Relaxed surfaces of KMo6S8 (R-3)

Miller indices refer to the conventional cell with roughly a = 9.3 Å, c = 11.7 Å. A slab's termination, or an adsorbate's site, needn't be the most stable one. Unless it was free, the lattice is the bulk crystal's, which may come from another functional.

A (11-20) slab (2 K, 12 Mo and 16 S atoms), relaxed in RPBE:
30
Lattice="6.8175 0 0 0.0552 9.6607 0 0 0 26.102" pbc="T T F"
S 4.112 5.67 7.794
S 0.915 5.338 9.025
Mo 2.978 3.94 9.071
S 4.996 2.61 9.296
Mo 2.985 6.432 9.811
Mo 5.22 4.996 9.919
S 1.822 2.383 10.463
S 5.049 7.345 10.573
K 6.69 0.135 10.799
Mo 1.71 4.667 11.325
Mo 3.911 3.172 11.441
S 1.918 7.111 11.92
S 6.014 4.276 12.173
Mo 4.041 5.803 12.167
S 4.049 0.743 12.624
S 2.796 4.087 13.478
S 0.831 0.554 13.928
Mo 2.859 8.688 13.935
S 4.983 7.38 14.181
Mo 2.934 1.658 14.661
Mo 5.135 0.163 14.777
K 0.155 4.696 15.303
S 1.851 7.146 15.529
S 5.023 2.448 15.639
Mo 1.681 9.495 16.182
Mo 3.915 8.059 16.291
S 1.849 2.221 16.806
Mo 3.867 0.89 17.031
S 5.985 9.153 17.077
S 2.788 8.821 18.308

A (11-20) slab with H added as an adsorbate (1 H, 2 K, 12 Mo and 16 S atoms), relaxed in RPBE with the first 21 atoms held:
31
Lattice="6.8175 0 0 0.0552 9.6607 0 0 0 26.102" pbc="T T F"
S 4.11 5.67 6.545
Mo 2.976 3.941 7.822
S 0.913 5.339 7.777
S 4.994 2.61 8.047
Mo 2.983 6.433 8.563
Mo 5.218 4.996 8.67
S 1.82 2.383 9.215
S 5.049 7.345 9.324
K 6.691 0.133 9.546
Mo 1.709 4.668 10.076
Mo 3.909 3.173 10.192
S 1.917 7.112 10.672
S 6.013 4.277 10.924
Mo 4.04 5.803 10.918
S 4.05 0.743 11.373
S 2.795 4.087 12.229
S 0.832 0.553 12.678
Mo 2.86 8.688 12.684
S 4.984 7.379 12.93
Mo 2.936 1.657 13.41
Mo 5.136 0.162 13.526
K 0.143 4.692 13.979
S 5.033 2.432 14.341
S 1.785 7.173 14.397
Mo 1.539 9.512 14.829
Mo 3.888 8.05 15.01
S 1.762 2.13 15.587
Mo 3.847 0.879 15.721
S 5.962 9.13 15.827
H 1.636 8.752 17.224
S 3.013 8.774 17.243

A (11-20) slab with H added as an adsorbate (1 H, 2 K, 12 Mo and 16 S atoms), relaxed in RPBE with the first 21 atoms held:
31
Lattice="6.8175 0 0 0.0552 9.6607 0 0 0 26.102" pbc="T T F"
S 4.11 5.67 6.545
Mo 2.976 3.941 7.822
S 0.913 5.339 7.777
S 4.994 2.61 8.047
Mo 2.983 6.433 8.563
Mo 5.218 4.996 8.67
S 1.82 2.383 9.215
S 5.049 7.345 9.324
K 6.691 0.133 9.546
Mo 1.709 4.668 10.076
Mo 3.909 3.173 10.192
S 1.917 7.112 10.672
S 6.013 4.277 10.924
Mo 4.04 5.803 10.918
S 4.05 0.743 11.373
S 2.795 4.087 12.229
S 0.832 0.553 12.678
Mo 2.86 8.688 12.684
S 4.984 7.379 12.93
Mo 2.936 1.657 13.41
Mo 5.136 0.162 13.526
S 1.794 7.151 14.234
S 5.066 2.469 14.316
Mo 1.657 9.504 14.936
Mo 3.888 8.026 15.064
K 6.477 5.124 15.401
S 1.839 2.244 15.534
Mo 3.873 0.925 15.76
S 5.981 9.174 15.793
H 4.234 6.502 15.927
S 2.765 8.93 17.072
